Relaxed surfaces of ZrSiSe (P4/nmm)

Miller indices refer to the conventional cell with roughly a = 3.6 Å, c = 8.3 Å. A slab's termination, or an adsorbate's site, needn't be the most stable one. Unless it was free, the lattice is the bulk crystal's, which may come from another functional.

A (110) slab (20 Se, 20 Si and 20 Zr atoms), relaxed in PBEsol:
60
Lattice="5.0772 0 0 0 16.743 0 0 0 27.6929" pbc="T T F"
Si 1.269 0 7.647
Si 3.808 0 7.647
Se 0 3.202 8.609
Se 2.539 5.342 8.573
Se 0 11.401 8.573
Se 2.539 13.541 8.609
Zr 2.539 2.198 8.822
Zr 0 14.545 8.822
Zr 0 6.117 9.003
Zr 2.539 10.626 9.003
Si 1.269 8.371 9.986
Si 3.808 8.371 9.986
Si 1.269 0 10.051
Si 3.808 0 10.051
Zr 0 2.184 11.275
Se 2.539 3.206 11.287
Zr 2.539 6.204 11.32
Zr 0 10.539 11.32
Se 0 13.537 11.287
Zr 2.539 14.559 11.275
Se 0 5.153 11.371
Se 2.539 11.59 11.371
Si 1.269 0 12.58
Si 3.808 0 12.58
Si 1.269 8.371 12.553
Si 3.808 8.371 12.553
Zr 2.539 2.15 13.824
Se 0 3.159 13.838
Se 2.539 13.584 13.838
Zr 0 14.593 13.824
Se 2.539 5.213 13.854
Zr 0 6.222 13.869
Zr 2.539 10.521 13.869
Se 0 11.53 13.854
Si 1.269 0 15.14
Si 3.808 0 15.14
Si 1.269 8.371 15.113
Si 3.808 8.371 15.113
Se 2.539 3.218 16.322
Se 0 13.525 16.322
Zr 0 2.168 16.373
Se 0 5.165 16.406
Zr 2.539 6.187 16.418
Zr 0 10.556 16.418
Se 2.539 11.578 16.406
Zr 2.539 14.575 16.373
Si 1.269 8.371 17.642
Si 3.808 8.371 17.642
Si 1.269 0 17.706
Si 3.808 0 17.706
Zr 2.539 2.255 18.69
Zr 0 14.488 18.69
Zr 0 6.173 18.871
Zr 2.539 10.57 18.871
Se 0 3.03 19.12
Se 2.539 5.169 19.084
Se 0 11.574 19.084
Se 2.539 13.713 19.12
Si 1.269 8.371 20.046
Si 3.808 8.371 20.046
